Relaxed surfaces of Ti5VC3 (C2/m)

Miller indices refer to the conventional cell with roughly a = 9.3 Å, b = 7.1 Å, c = 7.6 Å, beta = 114.2°. A slab's termination, or an adsorbate's site, needn't be the most stable one. Unless it was free, the lattice is the bulk crystal's, which may come from another functional.

A (13-1) slab with C2Ti25V5 beyond the crystal's formula (C23Ti60V12), relaxed in r2SCAN:
95
Lattice="9.2958 0 0 -0.0287 11.0015 0 0 0 26.8213" pbc="T T F"
Ti 7.822 1.494 7.599
Ti 0.025 7.01 7.747
Ti 3.069 7.175 7.678
V 1.539 1.662 7.819
Ti 4.621 1.719 7.788
Ti 6.385 7.292 7.82
Ti 2.932 3.903 8.114
Ti 6.411 3.925 8.096
Ti 0.025 3.801 8.195
Ti 1.377 9.729 8.262
Ti 4.768 9.762 8.303
V 7.692 9.736 8.591
C 4.637 7.773 8.816
C 1.535 7.768 8.888
Ti 4.663 5.804 9.626
V 7.635 5.842 9.592
Ti 1.591 5.812 9.719
Ti 3.094 0.642 9.784
Ti 0.022 0.687 9.793
Ti 6.224 0.665 9.793
C 3.174 4.397 10.104
C 6.188 4.44 10.072
Ti 9.218 8.197 10.242
Ti 3.093 8.323 10.219
Ti 6.152 8.297 10.289
V 4.692 3.107 10.401
Ti 1.574 3.082 10.466
Ti 7.779 3.111 10.459
C 1.576 1.16 11.222
C 4.652 1.166 11.196
C 7.752 1.183 11.199
Ti 7.746 10.191 11.831
Ti 1.533 10.2 11.858
V 4.585 10.212 11.859
Ti -0.004 5.102 12.034
Ti 3.085 5.05 12.093
Ti 6.191 5.071 12.073
C 0.017 8.822 12.272
C 3.066 8.867 12.274
C 6.129 8.929 12.283
Ti 6.211 1.611 12.527
Ti 0.008 1.668 12.514
Ti 3.112 1.653 12.526
V 1.555 7.529 12.668
Ti 4.606 7.53 12.674
Ti 7.696 7.54 12.673
C 1.54 5.582 13.411
C 4.625 5.579 13.432
C 7.75 5.585 13.389
Ti 4.679 3.625 14.148
Ti 7.769 3.635 14.147
V 1.524 3.636 14.153
Ti 3.071 9.497 14.308
Ti 9.264 9.512 14.295
Ti 6.164 9.554 14.294
C 6.246 2.236 14.538
C 0.013 2.298 14.548
C 3.062 2.342 14.549
Ti -0.005 6.115 14.728
Ti 6.184 6.093 14.748
Ti 3.084 6.063 14.788
Ti 1.547 0.965 14.964
Ti 4.629 0.974 14.991
V 7.791 0.953 14.963
C 1.504 10.004 15.6
C 4.623 9.982 15.622
C 7.723 9.999 15.626
Ti 1.506 8.083 16.356
Ti 4.596 8.053 16.362
V 7.683 8.058 16.42
Ti 6.224 2.868 16.533
Ti 9.282 2.842 16.602
Ti 3.157 2.967 16.579
C 6.187 6.725 16.75
C 9.202 6.768 16.718
Ti -0.014 10.523 17.038
Ti 3.057 10.478 17.028
Ti 6.151 10.5 17.028
Ti 1.488 5.353 17.102
V 4.74 5.323 17.229
Ti 7.712 5.361 17.196
C 1.545 3.397 17.934
C 7.738 3.392 18.005
V 4.683 1.429 18.23
Ti 7.607 1.403 18.519
Ti 1.703 1.436 18.56
Ti 3.055 7.364 18.626
Ti 5.964 7.24 18.725
Ti 0.148 7.262 18.707
Ti 5.99 3.872 19.001
Ti 7.755 9.446 19.034
V 1.54 9.503 19.003
Ti 0.011 3.99 19.143
Ti 3.055 4.154 19.074
Ti 4.553 9.671 19.222

A (13-1) slab with C2Ti25V3 beyond the crystal's formula (C23Ti60V10), relaxed in r2SCAN:
93
Lattice="9.2958 0 0 -0.0287 11.0015 0 0 0 26.8179" pbc="T T F"
Ti 7.659 1.409 7.685
Ti 6.194 7.138 7.734
Ti 3.049 7.198 7.683
Ti 4.751 1.649 7.771
Ti 9.197 7.218 7.798
Ti 6.189 3.864 8.102
Ti 3.154 4.049 8.138
Ti 9.105 4.151 8.245
Ti 1.268 9.708 8.199
Ti 4.932 9.752 8.203
V 7.784 9.66 8.589
C 4.617 7.807 8.849
C 1.539 7.802 8.915
V 7.584 5.867 9.596
Ti 1.603 5.818 9.671
Ti 4.65 5.855 9.704
Ti 3.186 0.573 9.798
Ti 6.224 0.586 9.847
Ti 9.221 0.632 9.819
C 3.156 4.412 10.112
C 6.162 4.439 10.092
Ti 3.1 8.387 10.218
Ti -0.009 8.233 10.327
Ti 6.217 8.275 10.254
Ti 1.541 3.081 10.377
V 4.665 3.103 10.413
Ti 7.765 3.105 10.404
C 1.582 1.155 11.083
C 4.656 1.148 11.192
C 7.743 1.177 11.217
Ti 1.545 10.23 11.888
V 4.585 10.212 11.91
Ti 7.759 10.201 11.897
Ti -0.008 5.104 12.009
Ti 3.073 5.028 12.095
Ti 6.19 5.055 12.085
C 0.029 8.835 12.331
C 3.078 8.866 12.299
C 6.129 8.922 12.259
Ti 6.203 1.635 12.525
Ti 0.029 1.705 12.475
Ti 3.089 1.684 12.479
V 1.568 7.54 12.688
Ti 4.617 7.52 12.662
Ti 7.696 7.539 12.679
C 1.54 5.582 13.409
C 4.613 5.581 13.436
C 7.762 5.584 13.381
V 1.511 3.624 14.13
Ti 4.679 3.625 14.139
Ti 7.758 3.645 14.156
Ti -0.01 9.481 14.339
Ti 3.051 9.46 14.343
Ti 6.172 9.53 14.293
C 0.001 2.299 14.519
C 3.05 2.33 14.487
C 6.246 2.242 14.559
Ti 0.006 6.137 14.723
Ti 6.185 6.11 14.733
Ti 3.087 6.06 14.809
Ti 1.534 0.935 14.93
Ti 4.616 0.964 14.921
V 7.79 0.952 14.908
C 4.632 9.987 15.601
C 7.719 10.017 15.626
C 1.497 10.009 15.735
Ti 1.538 8.083 16.441
Ti 4.61 8.06 16.414
V 7.711 8.062 16.405
Ti 3.089 2.932 16.491
Ti 9.276 2.778 16.6
Ti 6.158 2.89 16.564
C 6.213 6.726 16.726
C 9.219 6.753 16.706
Ti 3.154 10.533 16.999
Ti 6.151 10.579 16.971
Ti 9.189 10.592 17.02
Ti 1.476 5.347 17.147
Ti 7.725 5.31 17.114
V 4.791 5.298 17.222
C 1.54 3.363 17.903
C 7.758 3.358 17.969
V 4.591 1.504 18.229
Ti 7.444 1.413 18.615
Ti 1.811 1.457 18.619
Ti 3.271 7.013 18.573
Ti 9.221 7.115 18.68
Ti 6.186 7.301 18.716
Ti 3.178 3.947 19.02
Ti 7.624 9.516 19.047
Ti 0.03 3.966 19.135
Ti 6.181 4.027 19.084
Ti 4.717 9.756 19.133
